Relaxed structures: Pt(111) on Li2O(111) (antifluorite structure)

The metal film is strained to fit the substrate, and the learned potential PET-MAD placed it. DFT then relaxed the substrate's upper half and the film's two nearest planes, with the rest of the film rigid.

The substrate's slab alone (56 Li and 28 O atoms), relaxed in r2SCAN+rVV10:
84
Lattice="-1.6129 8.3807 0 -6.4515 -5.5872 0 0 0 29.431" pbc="T T F"
Li -6.456 -3.728 5.5
Li -4.843 -0.935 5.5
Li -1.618 -0.935 5.5
Li -6.456 1.859 5.5
Li -3.231 1.859 5.5
Li -4.843 4.652 5.5
Li -1.618 4.652 5.5
O -6.455 -1.866 6.133
O -3.229 -1.866 6.133
O -4.842 0.928 6.133
O -1.616 0.928 6.133
O -6.455 3.721 6.133
O -3.229 3.721 6.133
O -1.616 6.515 6.133
Li -4.843 -2.796 6.797
Li -6.456 -0.002 6.797
Li -3.23 -0.002 6.797
Li -0.005 -0.002 6.797
Li -4.843 2.791 6.797
Li -1.617 2.791 6.797
Li -3.23 5.585 6.797
Li -6.452 -1.864 8.118
Li -3.226 -1.864 8.118
Li -4.839 0.929 8.118
Li -1.613 0.929 8.118
Li -6.452 3.723 8.118
Li -3.226 3.723 8.118
Li -1.613 6.516 8.118
O -4.837 -2.793 8.782
O -6.449 0 8.782
O -3.224 0 8.782
O -8.062 2.794 8.782
O -4.837 2.794 8.782
O -1.611 2.794 8.782
O -3.224 5.588 8.782
Li -6.452 -3.725 9.442
Li -4.839 -0.931 9.442
Li -1.613 -0.931 9.442
Li -6.452 1.862 9.442
Li -3.226 1.862 9.442
Li -4.839 4.656 9.442
Li -1.613 4.656 9.442
Li -4.839 -2.794 10.759
Li -6.452 0 10.759
Li -3.226 0 10.759
Li 0 0 10.759
Li -4.839 2.794 10.759
Li -1.613 2.794 10.759
Li -3.226 5.587 10.759
O -6.449 -3.725 11.419
O -4.836 -0.931 11.419
O -1.611 -0.931 11.419
O -6.449 1.863 11.419
O -3.224 1.863 11.419
O -4.836 4.656 11.419
O -1.611 4.656 11.419
Li -6.451 -1.86 12.083
Li -3.225 -1.86 12.083
Li -4.838 0.933 12.083
Li -1.612 0.934 12.083
Li -6.451 3.727 12.083
Li -3.225 3.727 12.083
Li -1.612 6.521 12.083
Li -6.454 -3.723 13.407
Li -4.841 -0.929 13.407
Li -1.615 -0.929 13.407
Li -6.454 1.865 13.407
Li -3.228 1.865 13.407
Li -4.841 4.658 13.407
Li -1.615 4.658 13.407
O -6.452 -1.858 14.068
O -3.226 -1.858 14.068
O -4.839 0.936 14.068
O -1.613 0.936 14.068
O -6.452 3.729 14.068
O -3.226 3.729 14.068
O -1.613 6.523 14.068
Li -4.839 -2.791 14.705
Li -6.452 0.003 14.705
Li -3.226 0.003 14.705
Li 0 0.003 14.705
Li -4.839 2.797 14.705
Li -1.613 2.797 14.705
Li -3.226 5.59 14.705

The strained film alone (36 Pt atoms), relaxed in r2SCAN+rVV10:
36
Lattice="-1.6129 8.3807 0 -6.4515 -5.5872 0 0 0 29.431" pbc="T T F"
Pt -6.506 -4.811 17.119
Pt -4.356 -2.949 17.119
Pt -7.044 -2.018 17.119
Pt -2.205 -1.087 17.119
Pt -4.893 -0.155 17.119
Pt -7.582 0.776 17.119
Pt -2.743 1.707 17.119
Pt -5.431 2.638 17.119
Pt -3.281 4.501 17.119
Pt -5.428 -1.7 19.322
Pt -3.277 0.163 19.322
Pt -5.965 1.094 19.322
Pt -1.127 2.025 19.322
Pt -3.815 2.956 19.322
Pt -6.503 3.887 19.322
Pt -1.664 4.818 19.322
Pt -4.353 5.75 19.322
Pt -2.202 7.612 19.322
Pt -5.961 -3.241 21.48
Pt -3.81 -1.378 21.48
Pt -6.498 -0.447 21.48
Pt -1.66 0.484 21.48
Pt -4.348 1.415 21.48
Pt -7.036 2.347 21.48
Pt -2.197 3.278 21.48
Pt -4.885 4.209 21.48
Pt -2.735 6.071 21.48
Pt -6.498 -4.793 23.747
Pt -4.348 -2.93 23.747
Pt -7.036 -1.999 23.747
Pt -2.197 -1.068 23.747
Pt -4.885 -0.137 23.747
Pt -7.574 0.794 23.747
Pt -2.735 1.726 23.747
Pt -5.423 2.657 23.747
Pt -3.273 4.519 23.747
